Relaxed structures: Sn(100) on La2O3(0001) (A-type sesquioxide structure)

The metal film is strained to fit the substrate, and the learned potential PET-MAD placed it. DFT then relaxed the substrate's upper half and the film's two nearest planes, with the rest of the film rigid.

The strained film alone (64 Sn atoms), relaxed in r2SCAN+rVV10:
64
Lattice="0 6.8046 0 -21.6076 3.4023 0 0 0 32.9996" pbc="T T F"
Sn -1.852 1.721 18.735
Sn -8.643 1.906 18.698
Sn -5.94 3.181 18.693
Sn -12.655 3.414 18.68
Sn -19.426 3.613 18.707
Sn -3.235 4.46 18.704
Sn -9.957 4.691 18.684
Sn -16.723 4.889 18.659
Sn -0.524 5.737 18.686
Sn -7.257 5.966 18.699
Sn -14.034 6.157 18.699
Sn -20.744 6.397 18.693
Sn -4.558 7.241 18.697
Sn -11.34 7.435 18.698
Sn -18.038 7.657 18.665
Sn -15.353 8.945 18.704
Sn -15.508 5.455 21.446
Sn -3.117 1.119 21.491
Sn -0.413 2.389 21.47
Sn -7.398 2.495 21.48
Sn -13.909 2.815 21.484
Sn -4.697 3.771 21.483
Sn -11.211 4.096 21.473
Sn -18.21 4.18 21.513
Sn -1.995 5.045 21.482
Sn -8.513 5.373 21.488
Sn -12.8 6.74 21.491
Sn -5.815 6.651 21.48
Sn -19.321 7.064 21.491
Sn -10.099 8.024 21.479
Sn -16.616 8.335 21.479
Sn -20.912 9.716 21.485
Sn -2.205 1.545 24.487
Sn -8.282 2.076 24.487
Sn -13.009 3.246 24.487
Sn -5.581 3.352 24.487
Sn -19.086 3.777 24.487
Sn -10.308 4.522 24.487
Sn -2.88 4.628 24.487
Sn -16.385 5.053 24.487
Sn -7.607 5.798 24.487
Sn -0.179 5.904 24.487
Sn -21.112 6.223 24.487
Sn -13.684 6.329 24.487
Sn -4.906 7.073 24.487
Sn -18.411 7.499 24.487
Sn -10.983 7.605 24.487
Sn -15.71 8.775 24.487
Sn -2.88 1.226 27.42
Sn -7.607 2.395 27.42
Sn -0.179 2.502 27.42
Sn -13.684 2.927 27.42
Sn -4.906 3.671 27.42
Sn -18.411 4.096 27.42
Sn -10.983 4.203 27.42
Sn -2.205 4.947 27.42
Sn -15.71 5.372 27.42
Sn -8.282 5.479 27.42
Sn -13.009 6.648 27.42
Sn -5.581 6.754 27.42
Sn -19.086 7.18 27.42
Sn -10.308 7.924 27.42
Sn -16.385 8.456 27.42
Sn -21.112 9.625 27.42

The substrate's slab alone (44 La and 66 O atoms), relaxed in r2SCAN+rVV10:
110
Lattice="0 6.8046 0 -21.6076 3.4023 0 0 0 32.9996" pbc="T T F"
O -11.78 2.272 5.5
O -7.852 2.272 5.5
O -3.923 2.272 5.5
O -21.602 5.675 5.5
O -17.674 5.675 5.5
O -13.745 5.675 5.5
O -9.816 5.675 5.5
O -5.888 5.675 5.5
O -1.959 5.675 5.5
O -19.638 9.077 5.5
O -15.709 9.077 5.5
La -5.875 1.147 6.103
La -1.947 1.147 6.103
La -19.626 4.549 6.103
La -15.697 4.549 6.103
La -11.769 4.549 6.103
La -7.84 4.549 6.103
La -3.911 4.549 6.103
La -21.59 7.951 6.103
La -17.662 7.951 6.103
La -13.733 7.951 6.103
La -9.804 7.951 6.103
O -17.698 3.388 7.606
O -13.769 3.388 7.606
O -9.841 3.388 7.606
O -5.912 3.388 7.606
O -1.983 3.388 7.606
O -19.662 6.79 7.606
O -15.734 6.79 7.606
O -11.805 6.79 7.606
O -7.876 6.79 7.606
O -3.948 6.79 7.606
O -0.019 6.79 7.606
La -11.782 2.271 9.084
La -7.853 2.271 9.084
La -3.925 2.271 9.084
La -21.604 5.673 9.084
La -17.675 5.673 9.084
La -13.746 5.673 9.084
La -9.818 5.673 9.084
La -5.889 5.673 9.084
La -1.96 5.673 9.084
La -19.639 9.076 9.084
La -15.711 9.076 9.084
O -5.893 1.134 9.743
O -1.964 1.134 9.743
O -19.643 4.536 9.743
O -15.715 4.536 9.743
O -11.786 4.536 9.743
O -7.857 4.536 9.743
O -3.929 4.536 9.743
O 0 4.536 9.743
O -17.679 7.939 9.743
O -13.75 7.939 9.743
O -9.822 7.939 9.743
O -11.786 2.268 11.527
O -7.857 2.268 11.527
O -3.929 2.268 11.527
O 0 2.268 11.527
O -17.679 5.671 11.527
O -13.75 5.671 11.527
O -9.822 5.671 11.527
O -5.893 5.671 11.527
O -1.964 5.671 11.527
O -19.643 9.073 11.527
O -15.715 9.073 11.527
La -5.892 1.132 12.184
La -1.964 1.132 12.184
La -19.642 4.534 12.184
La -15.714 4.534 12.184
La -11.785 4.534 12.184
La -7.856 4.534 12.184
La -3.928 4.534 12.184
La 0.001 4.534 12.184
La -17.678 7.937 12.184
La -13.749 7.937 12.184
La -9.821 7.937 12.184
O -0.005 0.007 13.665
O -17.684 3.41 13.665
O -13.755 3.409 13.665
O -9.827 3.409 13.665
O -5.898 3.409 13.665
O -1.969 3.409 13.665
O -19.648 6.812 13.665
O -15.72 6.812 13.665
O -11.791 6.812 13.665
O -7.862 6.812 13.665
O -3.934 6.812 13.665
La -11.788 2.256 15.169
La -7.859 2.256 15.169
La -3.93 2.256 15.169
La -0.002 2.256 15.169
La -17.681 5.658 15.169
La -13.752 5.658 15.169
La -9.823 5.658 15.169
La -5.895 5.658 15.169
La -1.966 5.658 15.169
La -19.645 9.061 15.169
La -15.716 9.061 15.169
O -5.896 1.128 15.774
O -1.968 1.128 15.774
O -19.646 4.53 15.774
O -15.718 4.53 15.774
O -11.789 4.53 15.774
O -7.861 4.53 15.774
O -3.932 4.53 15.774
O -0.003 4.53 15.774
O -17.682 7.933 15.774
O -13.754 7.933 15.774
O -9.825 7.933 15.774

The strained film alone (64 Sn atoms), relaxed in r2SCAN+rVV10:
64
Lattice="0 6.8046 0 -21.6076 3.4023 0 0 0 32.9996" pbc="T T F"
Sn -1.844 1.734 18.077
Sn -8.651 1.917 18.076
Sn -5.95 3.193 18.076
Sn -12.647 3.436 18.077
Sn -19.455 3.619 18.076
Sn -3.249 4.469 18.076
Sn -9.947 4.711 18.077
Sn -16.754 4.894 18.076
Sn -0.548 5.745 18.076
Sn -7.245 5.987 18.077
Sn -14.053 6.17 18.076
Sn -20.75 6.413 18.077
Sn -4.545 7.263 18.077
Sn -11.352 7.446 18.076
Sn -18.049 7.688 18.077
Sn -15.348 8.964 18.077
Sn -3.119 1.133 20.858
Sn -0.418 2.409 20.858
Sn -7.389 2.515 20.858
Sn -13.922 2.834 20.858
Sn -4.688 3.791 20.858
Sn -11.222 4.11 20.858
Sn -18.193 4.216 20.858
Sn -1.987 5.067 20.858
Sn -8.521 5.386 20.858
Sn -15.492 5.492 20.858
Sn -5.82 6.662 20.858
Sn -12.791 6.768 20.857
Sn -19.324 7.087 20.858
Sn -10.09 8.044 20.858
Sn -16.623 8.363 20.858
Sn -20.894 9.745 20.858
Sn -2.213 1.559 23.886
Sn -8.29 2.091 23.886
Sn -13.017 3.26 23.886
Sn -5.589 3.366 23.886
Sn -19.094 3.792 23.886
Sn -10.316 4.536 23.886
Sn -2.888 4.642 23.886
Sn -16.393 5.068 23.886
Sn -7.615 5.812 23.886
Sn -0.187 5.918 23.886
Sn -21.12 6.237 23.886
Sn -13.692 6.343 23.886
Sn -4.914 7.088 23.886
Sn -18.419 7.513 23.886
Sn -10.991 7.619 23.886
Sn -15.718 8.789 23.886
Sn -2.888 1.24 26.82
Sn -7.615 2.41 26.82
Sn -0.187 2.516 26.82
Sn -13.692 2.941 26.82
Sn -4.914 3.685 26.82
Sn -18.419 4.111 26.82
Sn -10.991 4.217 26.82
Sn -2.213 4.961 26.82
Sn -15.718 5.387 26.82
Sn -8.29 5.493 26.82
Sn -13.017 6.662 26.82
Sn -5.589 6.769 26.82
Sn -19.094 7.194 26.82
Sn -10.316 7.938 26.82
Sn -16.393 8.47 26.82
Sn -21.12 9.639 26.82
